Relaxed crystal structures

CaAg2WS4 (Imma), relaxed in r2SCAN:
{"group": "Imma", "cell": {"a": 7.01, "b": 9.421, "c": 10.823}, "sites": [["Ag", "8h", 0, 0.1053, 0.5876], ["Ca", "4a", 0, 0, 0], ["W", "4c", 0.25, 0.25, 0.25], ["S", "8h", 0, 0.0673, 0.251], ["S", "8i", 0.2387, 0.25, 0.0235]]}

CaAg2WS4 (Pma2), relaxed in r2SCAN:
{"group": "Pma2", "cell": {"a": 6.147, "b": 22.678, "c": 5.601}, "sites": [["Ag", "4d", 0.0046, 0.264, 0], ["Ag", "4d", 0.0051, 0.2641, 0.4979], ["Ca", "2c", 0.25, 0.4423, 0.2487], ["Ca", "2c", 0.25, 0.5579, 0.7487], ["W", "2a", 0, 0, 0.1], ["W", "2c", 0.25, 0.0001, 0.5999], ["S", "2c", 0.25, 0.0691, 0.9303], ["S", "2c", 0.25, 0.2088, 0.2488], ["S", "2c", 0.25, 0.4336, 0.7487], ["S", "2c", 0.25, 0.5631, 0.2487], ["S", "2c", 0.25, 0.6856, 0.7489], ["S", "2c", 0.25, 0.9307, 0.9306], ["S", "4d", 0.0005, 0.9309, 0.431]]}

CaAg2WS4 (P3), relaxed in r2SCAN:
{"group": "P3", "cell": {"a": 8.325, "c": 20.038}, "sites": [["W", "1a", 0, 0, 0], ["W", "3d", 0.1428, 0.4293, -0.0007], ["W", "3d", 0.8571, 0.5714, -0.0004], ["S", "1b", "1/3", "2/3", 0.0775], ["S", "3d", 0.477, 0.0955, 0.0781], ["S", "3d", 0.1905, 0.2396, 0.0782], ["S", "1b", "1/3", "2/3", 0.9208], ["S", "3d", 0.4763, 0.095, 0.9211], ["S", "3d", 0.1901, 0.2379, 0.9212], ["Ag", "1c", "2/3", "1/3", 0.2141], ["Ag", "3d", 0.1689, 0.3327, 0.2133], ["S", "1b", "1/3", "2/3", 0.2551], ["S", "3d", 0.8298, 0.6653, 0.2547], ["Ca", "1a", 0, 0, 0.3312], ["Ca", "3d", 0.4996, -0.0017, 0.3342], ["S", "1c", "2/3", "1/3", 0.4142], ["S", "3d", 0.1625, 0.325, 0.4143], ["Ag", "1b", "1/3", "2/3", 0.4629], ["Ca", "3d", 0.8337, 0.6674, 0.4916], ["S", "1a", 0, 0, 0.59], ["S", "3d", 0.5017, 0.0035, 0.572], ["Ag", "3d", 0.1769, 0.3536, 0.6261], ["Ag", "3d", 0.4321, 0.2159, 0.6481], ["S", "1b", "1/3", "2/3", 0.7347], ["S", "1c", "2/3", "1/3", 0.7672], ["Ag", "3d", 0.4998, -0.0014, 0.7447]]}

CaAg2WS4 (Imm2), relaxed in r2SCAN:
{"group": "Imm2", "cell": {"a": 6.91, "b": 9.429, "c": 10.804}, "sites": [["Ag", "4d", 0, 0.1446, 0.588], ["Ag", "4d", 0, 0.3556, 0.4107], ["Ca", "4d", 0, 0.2547, -0.0235], ["W", "4c", 0.2033, 0, 0.235], ["S", "4d", 0, 0.2034, 0.2331], ["S", "4d", 0, 0.3326, 0.7336], ["S", "4c", 0.2257, 0, 0.011], ["S", "4c", 0.2476, 0, 0.4561]]}

CaWS4 (I41/a), relaxed in r2SCAN:
{"group": "I4_1/a", "origin": 2, "cell": {"a": 6.227, "c": 15.109}, "sites": [["Ca", "4b", 0, 0.25, 0.625], ["W", "4a", 0, 0.25, 0.125], ["S", "16f", 0.1379, -0.0115, 0.2045]]}

CaAg2WS4 (P1), relaxed in r2SCAN:
{"group": "P1", "cell": {"a": 5.602, "b": 6.138, "c": 42.03, "alpha": 91.14, "beta": 88.85, "gamma": 90}, "sites": [["W", "1a", 0, 0, 0], ["W", "1a", 0, 0.5001, 0], ["W", "1a", 0.5001, 0.2501, 0.0002], ["W", "1a", 0.4997, 0.7501, 0.0001], ["S", "1a", 0.3248, 0.0051, 0.0375], ["S", "1a", 0.3248, 0.5052, 0.0375], ["S", "1a", 0.8257, 0.2552, 0.0374], ["S", "1a", 0.8252, 0.7552, 0.0374], ["S", "1a", 0.3369, -0.0045, 0.9628], ["S", "1a", 0.3369, 0.4945, 0.9628], ["S", "1a", 0.8362, 0.245, 0.9626], ["S", "1a", 0.8353, 0.745, 0.9627], ["W", "1a", 0.3124, 0.0215, 0.1561], ["W", "1a", 0.3118, 0.5218, 0.1563], ["W", "1a", 0.8118, 0.2713, 0.1563], ["W", "1a", 0.8123, 0.7717, 0.1561], ["S", "1a", -0.013, 0.0167, 0.1188], ["S", "1a", -0.013, 0.5161, 0.1189], ["S", "1a", 0.487, 0.2669, 0.1189], ["S", "1a", 0.487, 0.7661, 0.1188], ["S", "1a", -0.0233, 0.0264, 0.1935], ["S", "1a", -0.0253, 0.5267, 0.1937], ["S", "1a", 0.4748, 0.2766, 0.1937], ["S", "1a", 0.4766, 0.777, 0.1935], ["Ca", "1a", 0.2602, 0.1509, 0.2772], ["Ca", "1a", 0.7604, 0.6478, 0.2773], ["S", "1a", 0.7598, 0.1498, 0.2754], ["S", "1a", 0.2602, 0.6484, 0.2754], ["Ca", "1a", 0.75, 0.1581, 0.3425], ["Ca", "1a", 0.2501, 0.6584, 0.3424], ["S", "1a", 0.2499, 0.1583, 0.343], ["S", "1a", 0.75, 0.6584, 0.3432], ["Ca", "1a", 0.2398, 0.1675, 0.4105], ["Ca", "1a", 0.7398, 0.6675, 0.4107], ["S", "1a", 0.7399, 0.1674, 0.4096], ["S", "1a", 0.2399, 0.6674, 0.4098], ["Ca", "1a", 0.73, 0.1764, 0.4758], ["Ca", "1a", 0.2301, 0.6763, 0.475], ["S", "1a", 0.2297, 0.1766, 0.4776], ["S", "1a", 0.7295, 0.6768, 0.4787], ["S", "1a", 0.7196, 0.1859, 0.5448], ["S", "1a", 0.2108, 0.6939, 0.6035], ["Ag", "1a", 0.4647, 0.4414, 0.5736], ["Ag", "1a", 0.9659, 0.441, 0.5736], ["Ag", "1a", 0.4644, 0.9386, 0.5736], ["Ag", "1a", 0.9655, 0.9383, 0.5736], ["S", "1a", 0.7046, 0.1989, 0.6379], ["S", "1a", 0.1956, 0.7072, 0.6987], ["Ag", "1a", 0.4497, 0.453, 0.6683], ["Ag", "1a", -0.0504, 0.4527, 0.6685], ["Ag", "1a", 0.4495, -0.0467, 0.6683], ["Ag", "1a", -0.0505, -0.0467, 0.6684], ["S", "1a", 0.6926, 0.2121, 0.7324], ["S", "1a", 0.1833, 0.7204, 0.7932], ["Ag", "1a", 0.4375, 0.4664, 0.7627], ["Ag", "1a", 0.9375, 0.466, 0.7629], ["Ag", "1a", 0.4374, 0.9662, 0.7627], ["Ag", "1a", 0.9373, 0.9662, 0.7629], ["S", "1a", 0.6742, 0.226, 0.8281], ["S", "1a", 0.1649, 0.7342, 0.8877], ["Ag", "1a", 0.4192, 0.4829, 0.8573], ["Ag", "1a", 0.92, 0.4826, 0.8574], ["Ag", "1a", 0.4191, -0.0228, 0.8573], ["Ag", "1a", 0.9199, -0.0225, 0.8574]]}

CaAg2WS4 (P-1), relaxed in r2SCAN:
{"group": "P-1", "cell": {"a": 5.567, "b": 6.262, "c": 38.58, "alpha": 92.99, "beta": 84.75, "gamma": 89.72}, "sites": [["Ag", "1a", 0, 0, 0], ["Ag", "1c", 0, 0.5, 0], ["Ca", "2i", 0.4703, 0.28, 0.0416], ["S", "2i", -0.0341, 0.2649, 0.0481], ["S", "2i", 0.4779, 0.7543, 0.0314], ["Ag", "2i", 0.2535, 0.7577, 0.0883], ["Ag", "2i", 0.7633, 0.8233, 0.0738], ["Ca", "2i", -0.0815, 0.319, 0.121], ["S", "2i", -0.0811, 0.8577, 0.1306], ["S", "2i", 0.4219, 0.3514, 0.1157], ["Ag", "2i", 0.4131, 0.0131, 0.1482], ["Ag", "2i", 0.3823, 0.4997, 0.1785], ["Ca", "2i", -0.1274, 0.8333, 0.2033], ["S", "2i", 0.37, 0.8745, 0.2085], ["S", "2i", -0.116, 0.3768, 0.1926], ["Ag", "2i", 0.1322, 0.2536, 0.2371], ["Ag", "2i", 0.6091, 0.3863, 0.2437], ["Ca", "2i", 0.35, 0.9023, 0.2823], ["S", "2i", 0.3242, 0.3595, 0.2933], ["S", "2i", -0.1587, 0.9162, 0.277], ["Ag", "2i", -0.0555, 0.5567, 0.29], ["S", "2i", 0.9936, 0.3348, 0.3741], ["S", "2i", 0.9957, 0.8343, 0.3739], ["S", "2i", 0.4944, 0.0841, 0.3739], ["S", "2i", 0.4955, 0.5853, 0.374], ["W", "2i", 0.6366, 0.3477, 0.4147], ["W", "2i", 0.6371, 0.8476, 0.4147], ["W", "2i", 0.1367, 0.0978, 0.4147], ["W", "2i", 0.1372, 0.5973, 0.4147], ["S", "2i", 0.9425, 0.3611, 0.4555], ["S", "2i", 0.9433, 0.8609, 0.4554], ["S", "2i", 0.4429, 0.1111, 0.4554], ["S", "2i", 0.4431, 0.6111, 0.4555]]}

CaAg2WS4 (P-1), relaxed in r2SCAN:
{"group": "P-1", "cell": {"a": 5.581, "b": 6.214, "c": 38.535, "alpha": 92.67, "beta": 88.81, "gamma": 89.95}, "sites": [["Ca", "2i", 0.2449, 0.0088, 0.0362], ["Ca", "2i", 0.7447, 0.513, 0.0361], ["S", "2i", 0.7449, 0.0101, 0.0371], ["S", "2i", 0.2445, 0.5107, 0.0369], ["Ca", "2i", 0.7349, 0.0391, 0.1112], ["Ca", "2i", 0.233, 0.5243, 0.1108], ["S", "2i", 0.2353, 0.0344, 0.1091], ["S", "2i", 0.733, 0.5237, 0.1084], ["S", "2i", 0.7259, 1.0432, 0.1866], ["S", "2i", 0.2193, 0.5766, 0.1843], ["Ag", "2i", 0.7336, 0.6227, 0.1723], ["Ag", "2i", 0.224, 1.0208, 0.1745], ["Ag", "2i", -0.0295, 0.5174, 0.2354], ["Ag", "2i", 0.4833, 0.3452, 0.2189], ["Ag", "2i", -0.0418, 1.0082, 0.2386], ["Ag", "2i", 0.459, 0.8456, 0.2363], ["S", "2i", 0.1766, 0.9368, 0.2906], ["S", "2i", 0.6684, 0.5519, 0.2814], ["Ag", "2i", -0.0504, 0.2791, 0.3006], ["Ag", "2i", 0.4476, 0.2281, 0.2876], ["S", "2i", 0.932, 0.3385, 0.3742], ["S", "2i", 0.9311, 0.8384, 0.3742], ["S", "2i", 0.4329, 0.0887, 0.3743], ["S", "2i", 0.4317, 0.5892, 0.3742], ["W", "2i", 0.594, 0.3506, 0.4149], ["W", "2i", 0.5949, 0.8503, 0.415], ["W", "2i", 0.0948, 0.0997, 0.4148], ["W", "2i", 0.0948, 0.6009, 0.4149], ["S", "2i", 0.9204, 0.362, 0.4554], ["S", "2i", 0.9206, 0.8623, 0.4556], ["S", "2i", 0.4201, 0.1124, 0.4556], ["S", "2i", 0.4199, 0.6122, 0.4556]]}

CaAg2WS4 (Pca21), relaxed in r2SCAN:
{"group": "Pca2_1", "cell": {"a": 6.228, "b": 39.308, "c": 5.609}, "sites": [["Ag", "4a", -0.0041, 0.2318, -0.003], ["Ag", "4a", 0.027, 0.7691, 0], ["Ag", "4a", 0.0811, 0.1682, 0.7474], ["Ag", "4a", 0.2376, 0.2912, 0.4763], ["Ca", "4a", 0.0036, 0.0353, 0.7461], ["Ca", "4a", 0.0117, 0.8914, 0.746], ["W", "4a", 0.1246, 0.4079, 0.804], ["W", "4a", 0.1252, 0.592, 0.8036], ["S", "4a", 0.0002, 0.0362, 0.2461], ["S", "4a", -0.0076, 0.8184, 0.7461], ["S", "4a", 0.0074, 0.8939, 0.246], ["S", "4a", 0.0613, 0.7172, 0.2448], ["S", "4a", 0.1254, 0.3682, 0.4719], ["S", "4a", 0.1252, 0.4476, 0.4724], ["S", "4a", 0.125, 0.5523, 0.4724], ["S", "4a", 0.1254, 0.6318, 0.473]]}
